Relaxed structures: Pm-3m TlBr(110) on Pm-3m BaSnO3(100)

3 cells of TlBr(110) on 4 of BaSnO3(100), with [1-10] along [011]; the film is strained by +4.3% and −1.6% in the plane and −1.0% along its normal. The learned potential PET-MAD placed the film on the substrate, for up to three pairs of terminations. DFT then relaxed up to 6 Å on each side of the interface, with the rest of the substrate held and the rest of the film rigid, and the same atoms of each slab alone.

The interface (20 Ba, 21 Br, 60 O, 20 Sn and 21 Tl atoms), relaxed in r2SCAN+rVV10:
142
Lattice="4.1233 4.1233 0 -8.2465 8.2465 0 0 0 51.2" pbc="T T F"
O 2.059 2.06 6.533
O -2.065 6.183 6.533
O 2.059 6.183 6.533
O -2.065 10.307 6.533
Ba -4.122 4.122 6.657
Ba 0.001 4.122 6.657
Ba -8.245 8.245 6.657
Ba -4.122 8.245 6.657
O 0 2.06 8.593
Sn 2.06 2.059 8.572
O -2.061 4.122 8.594
O 2.062 4.122 8.594
O -4.123 6.183 8.593
Sn -2.063 6.183 8.572
O 0 6.183 8.593
Sn 2.061 6.183 8.572
O -6.184 8.245 8.594
O -2.061 8.245 8.594
O -4.123 10.306 8.593
Sn -2.063 10.306 8.572
O -2.063 2.062 10.643
O 2.061 2.062 10.643
O -6.186 6.185 10.643
O -2.063 6.185 10.643
Ba -0.003 4.12 10.672
Ba 4.121 4.12 10.672
Ba -4.126 8.244 10.672
Ba -0.002 8.244 10.672
Sn -2.062 2.062 12.706
O 0 2.062 12.706
Sn 2.062 2.062 12.706
O -2.062 4.123 12.706
O 2.062 4.123 12.706
Sn -6.185 6.185 12.706
O -4.123 6.185 12.706
Sn -2.062 6.185 12.706
O 0 6.185 12.706
O -6.185 8.246 12.706
O -2.062 8.246 12.706
O -4.123 10.308 12.706
Ba 0 0 14.768
O -2.062 2.062 14.768
O 2.062 2.062 14.768
Ba -4.123 4.123 14.768
Ba 0 4.123 14.768
O -6.185 6.185 14.768
O -2.062 6.185 14.768
Ba -4.123 8.246 14.768
Sn -2.062 2.062 16.829
O 0 2.062 16.829
Sn 2.062 2.062 16.829
O -2.062 4.123 16.829
O 2.062 4.123 16.829
Sn -6.185 6.185 16.829
O -4.123 6.185 16.829
Sn -2.062 6.185 16.829
O 0 6.185 16.829
O -6.185 8.246 16.829
O -2.062 8.246 16.829
O -4.123 10.308 16.829
Ba 0 0 18.891
O -2.062 2.062 18.891
O 2.062 2.062 18.891
Ba -4.123 4.123 18.891
Ba 0 4.123 18.891
O -6.185 6.185 18.891
O -2.062 6.185 18.891
Ba -4.123 8.246 18.891
Sn -2.061 2.062 20.943
O -0.004 2.062 20.937
Sn 2.059 2.062 20.937
O -2.06 4.119 20.937
Sn -2.061 6.182 20.937
O 2.06 4.127 20.953
Sn -6.185 6.185 20.964
O -4.122 6.178 20.952
O 0.004 6.185 20.953
O -6.19 8.248 20.952
O -2.058 8.244 20.966
O -4.126 10.313 20.966
O -2.047 2.077 23.023
O 2.008 2.082 22.987
Ba -4.138 4.141 23.045
Ba -0.001 4.122 23.006
O -2.041 6.131 22.987
O -6.171 6.199 23.038
Ba -8.229 8.232 23.045
Ba -4.127 8.243 23.053
O -4.107 6.178 25.016
Sn -2.076 6.208 24.991
Sn 2.059 6.183 25.041
O -2.052 8.231 24.957
O -6.193 8.262 25.015
Sn -6.162 10.294 24.991
O -4.139 10.316 24.957
O 0.001 2.138 25.129
O -1.987 4.125 25.129
O 1.978 4.122 25.071
O -0.002 6.099 25.072
Sn -2.066 10.304 25.118
Tl -0.024 4.1 27.089
Br -2.124 10.249 27.793
Br 3.324 4.66 28.103
Tl -2.92 6.438 28.12
Br 0.533 7.451 28.104
Tl -5.934 9.455 28.121
Tl 1.907 6.034 30.527
Br -4.312 8.062 30.469
Br 1.23 2.533 30.77
Br -1.594 5.357 30.77
Tl -0.866 8.63 30.78
Tl -3.742 11.507 30.781
Tl -0.205 3.922 33.481
Br 3.231 4.609 33.481
Tl -2.954 6.671 33.481
Br 0.482 7.358 33.481
Tl -5.703 9.42 33.481
Br -2.267 10.107 33.481
Br 1.169 2.548 36.249
Br -1.579 5.296 36.249
Tl 1.857 5.984 36.249
Br -4.328 8.045 36.249
Tl -0.892 8.732 36.249
Tl -3.641 11.481 36.249
Tl -0.205 3.922 39.017
Br 3.231 4.609 39.017
Tl -2.954 6.671 39.017
Br 0.482 7.358 39.017
Tl -5.703 9.42 39.017
Br -2.267 10.107 39.017
Br 1.166 2.554 41.89
Br -1.583 5.303 41.89
Tl 1.853 5.984 41.88
Br -4.332 8.052 41.89
Tl -0.895 8.733 41.88
Tl -3.644 11.482 41.88
Tl -0.213 3.909 44.57
Br 3.215 4.608 44.557
Tl -2.961 6.658 44.57
Br 0.467 7.357 44.557
Tl -5.71 9.407 44.57
Br -2.282 10.106 44.557

The strained slab of Pm-3m TlBr(110) alone (21 Br and 21 Tl atoms), relaxed in r2SCAN+rVV10:
42
Lattice="4.1233 4.1233 0 -8.2465 8.2465 0 0 0 30.24" pbc="T T F"
Tl -0.334 3.786 6.902
Br 3.336 4.718 6.86
Tl -3.087 6.529 6.899
Br 0.592 7.463 6.86
Tl -5.837 9.277 6.9
Br -2.16 10.213 6.857
Br 1.189 2.567 9.507
Br -1.558 5.314 9.507
Tl 1.818 5.943 9.52
Br -4.309 8.063 9.507
Tl -0.934 8.688 9.518
Tl -3.684 11.438 9.518
Tl -0.209 3.913 12.35
Br 3.227 4.6 12.35
Tl -2.958 6.662 12.35
Br 0.478 7.349 12.35
Tl -5.707 9.411 12.35
Br -2.271 10.098 12.35
Br 1.165 2.538 15.118
Br -1.584 5.287 15.118
Tl 1.852 5.974 15.118
Br -4.333 8.036 15.118
Tl -0.897 8.723 15.118
Tl -3.645 11.472 15.118
Tl -0.209 3.913 17.886
Br 3.227 4.6 17.886
Tl -2.958 6.662 17.886
Br 0.478 7.349 17.886
Tl -5.707 9.411 17.886
Br -2.271 10.098 17.886
Tl 1.849 5.975 20.749
Tl -0.9 8.723 20.749
Tl -3.649 11.472 20.749
Br 1.161 2.545 20.759
Br -1.588 5.293 20.759
Br -4.337 8.042 20.759
Tl -0.217 3.9 23.439
Br 3.211 4.599 23.425
Tl -2.966 6.649 23.439
Br 0.462 7.348 23.425
Tl -5.715 9.398 23.439
Br -2.287 10.097 23.425

The interface (20 Ba, 21 Br, 60 O, 20 Sn and 21 Tl atoms), relaxed in r2SCAN+rVV10:
142
Lattice="4.1233 4.1233 0 -8.2465 8.2465 0 0 0 51.2" pbc="T T F"
O -0.001 2.059 6.542
O -2.059 4.122 6.542
O 2.064 4.122 6.542
O -4.124 6.182 6.542
O -0.001 6.182 6.542
O -6.182 8.245 6.542
O -2.059 8.245 6.542
O -4.124 10.306 6.542
Sn 2.06 2.06 6.56
Sn -2.063 6.184 6.56
Sn 2.06 6.184 6.56
Sn -2.063 10.307 6.56
Ba -0.002 4.12 8.533
Ba -4.125 8.243 8.533
Ba -0.002 8.243 8.533
Ba -4.125 12.366 8.533
O 2.062 2.061 8.586
O -2.062 6.184 8.586
O 2.062 6.184 8.586
O -2.062 10.307 8.586
O 0.001 2.061 10.642
O -2.059 4.122 10.643
O 2.064 4.122 10.643
O -4.122 6.184 10.642
Sn -2.061 6.183 10.648
O 0.001 6.184 10.642
Sn 2.062 6.183 10.648
O -6.183 8.245 10.643
O -2.059 8.245 10.643
Sn -6.184 10.306 10.648
O -4.123 10.308 10.642
Sn -2.061 10.306 10.648
Ba 0 0 12.703
O -2.062 2.062 12.703
O 2.062 2.062 12.703
Ba -4.123 4.123 12.703
Ba 0 4.123 12.703
O -6.185 6.185 12.703
O -2.062 6.185 12.703
Ba -4.123 8.246 12.703
Sn -2.062 2.062 14.764
O 0 2.062 14.764
Sn 2.062 2.062 14.764
O -2.062 4.123 14.764
O 2.062 4.123 14.764
Sn -6.185 6.185 14.764
O -4.123 6.185 14.764
Sn -2.062 6.185 14.764
O 0 6.185 14.764
O -6.185 8.246 14.764
O -2.062 8.246 14.764
O -4.123 10.308 14.764
Ba 0 0 16.826
O -2.062 2.062 16.826
O 2.062 2.062 16.826
Ba -4.123 4.123 16.826
Ba 0 4.123 16.826
O -6.185 6.185 16.826
O -2.062 6.185 16.826
Ba -4.123 8.246 16.826
Sn -2.062 2.062 18.888
O 0 2.062 18.888
Sn 2.062 2.062 18.888
O -2.062 4.123 18.888
O 2.062 4.123 18.888
Sn -6.185 6.185 18.888
O -4.123 6.185 18.888
Sn -2.062 6.185 18.888
O 0 6.185 18.888
O -6.185 8.246 18.888
O -2.062 8.246 18.888
O -4.123 10.308 18.888
O -2.018 2.069 20.933
Ba -4.129 4.132 20.923
Ba 0.005 4.115 20.923
O -2.106 6.178 20.933
Ba -8.235 8.245 20.936
Ba -4.135 8.248 20.936
O -6.191 6.226 20.963
O -6.178 10.266 20.963
O 2.083 4.119 22.939
O 0 6.186 22.878
O -2.086 8.25 22.943
O 0.016 2.071 23.034
O -2.061 4.123 22.979
O -4.14 6.174 23.037
Sn -2.055 6.194 22.989
Sn 2.055 6.176 22.987
O -4.123 10.309 23.048
Sn 2.08 2.083 23.053
O -6.184 8.246 23.121
Sn -2.081 10.286 23.053
Ba -4.055 4.071 24.929
Ba -0.066 4.174 24.925
Ba 0.013 0.132 24.977
O 1.976 6.138 25.001
O -1.974 6.231 25.004
Ba -4.141 8.114 24.979
O 2.068 2.175 25.128
O -2.069 10.198 25.13
Tl 2.308 2.9 27.573
Tl -2.327 9.489 27.565
Br -0.699 2.795 27.998
Br -3.454 5.489 27.997
Br -6.207 8.256 27.958
Tl -0.042 6.186 28.26
Tl 0.551 1.246 30.72
Br 1.336 4.846 30.713
Tl -4.721 7.02 30.722
Br -1.383 7.55 30.714
Br -4.148 10.318 30.718
Tl -2.09 4.125 30.823
Br -0.713 2.758 33.484
Tl 2.723 3.445 33.484
Br -3.462 5.506 33.484
Tl -0.026 6.194 33.484
Br -6.211 8.255 33.484
Tl -2.775 8.943 33.484
Tl 0.661 1.383 36.252
Tl -2.087 4.132 36.252
Br 1.349 4.819 36.252
Tl -4.836 6.881 36.252
Br -1.4 7.568 36.252
Br -4.149 10.317 36.252
Br -0.713 2.758 39.02
Tl 2.723 3.445 39.02
Br -3.462 5.506 39.02
Tl -0.026 6.194 39.02
Br -6.211 8.255 39.02
Tl -2.775 8.943 39.02
Tl 0.658 1.383 41.883
Tl -2.091 4.132 41.883
Br 1.345 4.825 41.893
Tl -4.84 6.881 41.883
Br -1.404 7.574 41.893
Br -4.153 10.323 41.893
Br -0.729 2.756 44.56
Tl 2.716 3.432 44.573
Br -3.478 5.505 44.56
Tl -0.033 6.181 44.573
Br -6.226 8.254 44.56
Tl -2.782 8.93 44.573
